Relaxed structures: In0.75Ga0.25As0.5Sb0.5/In0.0625Al0.3125Ga0.625Sb on InAs(001)

Each layer is strained to the substrate's lattice, and an alloy is one quasirandom cell.

A superlattice of the two layers (Al8As12Ga21In19Sb36), relaxed in r2SCAN:
96
Lattice="8.6069 0 0 0 8.6069 0 0 0 37.5762" pbc="T T T"
In 4.266 4.291 0.688
Ga 4.32 0.025 0.775
In 0.046 4.319 0.791
In 8.57 0.007 0.863
As 2.284 8.594 2.194
As 6.303 0.072 2.308
As 2.201 4.333 2.277
Sb 6.409 4.223 2.443
In 2.22 2.14 3.723
In 2.285 6.483 3.803
Ga 6.357 2.002 3.865
In 6.305 6.59 3.941
Sb 8.546 2.073 5.313
Sb 0.034 6.497 5.423
Sb 4.332 2.123 5.55
As 4.25 6.496 5.583
In 8.571 4.253 7.038
Ga 4.304 4.42 6.953
Ga 4.231 8.503 7.05
In 0.131 0.019 7.168
Sb 2.269 4.321 8.61
As 2.318 8.56 8.605
Sb 6.355 8.569 8.61
Sb 6.308 4.351 8.651
In 2.329 2.026 10.196
In 6.276 2.131 10.317
In 2.221 6.555 10.322
In 6.42 6.489 10.436
Sb 0.037 2.138 11.777
As 0.041 6.51 11.837
As 4.258 2.017 11.978
As 4.291 6.585 11.99
In 4.231 4.295 13.337
Ga 4.303 0.005 13.45
In 0.101 4.403 13.391
In 8.591 8.553 13.491
As 6.334 0.047 14.937
As 2.264 8.574 14.868
Sb 6.445 4.235 15.01
As 2.189 4.351 14.96
Ga 6.426 2.021 16.438
In 2.167 2.132 16.369
In 2.273 6.49 16.499
In 6.329 6.558 16.558
Sb 8.528 2.103 18.037
Sb 4.371 2.123 18.069
Sb 0.01 6.481 18.137
As 4.289 6.485 18.199
Ga 4.324 4.374 19.513
Ga 8.575 4.272 19.57
Ga 4.307 8.541 19.596
Al 0.003 0.013 19.669
Sb 2.173 4.29 21.054
Sb 6.424 4.316 21.114
Sb 2.183 0.003 21.169
Sb 6.429 8.594 21.181
Al 2.194 2.184 22.67
Ga 6.407 2.175 22.67
Al 2.17 6.415 22.658
Ga 6.43 6.431 22.694
Sb 8.597 2.238 24.148
Sb 8.605 6.368 24.175
Sb 4.309 2.164 24.28
Sb 4.299 6.439 24.265
In 0 0.007 25.809
Ga 4.307 4.306 25.824
Al 8.6 4.296 25.808
Al 4.308 8.602 25.829
Sb 2.158 4.301 27.364
Sb 6.445 4.302 27.368
Sb 2.23 0.002 27.465
Sb 6.38 0 27.468
Ga 2.17 6.424 28.949
Ga 6.435 6.422 28.948
Ga 2.171 2.183 28.952
Ga 6.434 2.184 28.951
Sb 4.304 2.181 30.509
Sb 8.604 2.181 30.468
Sb 4.306 6.427 30.507
Sb 8.602 6.426 30.463
Ga 4.31 0 32.006
Al 8.598 8.604 31.979
Ga 4.301 4.304 32.074
Ga 8.606 4.307 32.053
Sb 6.456 0.004 33.549
Sb 2.147 8.6 33.516
Sb 2.153 4.313 33.612
Sb 6.448 4.304 33.608
Al 2.148 2.109 35.103
Ga 6.449 2.131 35.127
Al 2.16 6.501 35.136
Ga 6.437 6.481 35.116
Sb 8.605 2.138 36.643
Sb 8.583 6.488 36.639
Sb 4.297 2.045 36.65
Sb 4.32 6.57 36.688
